Relaxed surfaces of FePd3In (Cmmm)

Miller indices refer to the conventional cell with roughly a = 4.2 Å, b = 18.6 Å, c = 4.0 Å. A slab's termination, or an adsorbate's site, needn't be the most stable one. Unless it was free, the lattice is the bulk crystal's, which may come from another functional.

A (010) slab (4 Fe, 4 In and 12 Pd atoms, net moment 15.2 μB), relaxed in r2SCAN:
20
Lattice="3.9254 0 0 0 4.0807 0 0 0 31.7133" pbc="T T F"
Pd 1.963 0 7.313
In 0 2.04 7.276
Pd 0 0 9.331
Pd 1.963 2.04 9.324
Fe 1.963 0 11.003
Fe 0 2.04 11.016
Pd 0 0 12.683
Pd 1.963 2.04 12.713
In 0 2.04 14.67
Pd 1.963 0 14.853
Pd 1.963 2.04 16.86
In 0 0 17.043
Pd 1.963 0 19
Pd 0 2.04 19.031
Fe 0 0 20.697
Fe 1.963 2.04 20.71
Pd 1.963 0 22.389
Pd 0 2.04 22.382
In 0 0 24.437
Pd 1.963 2.04 24.4
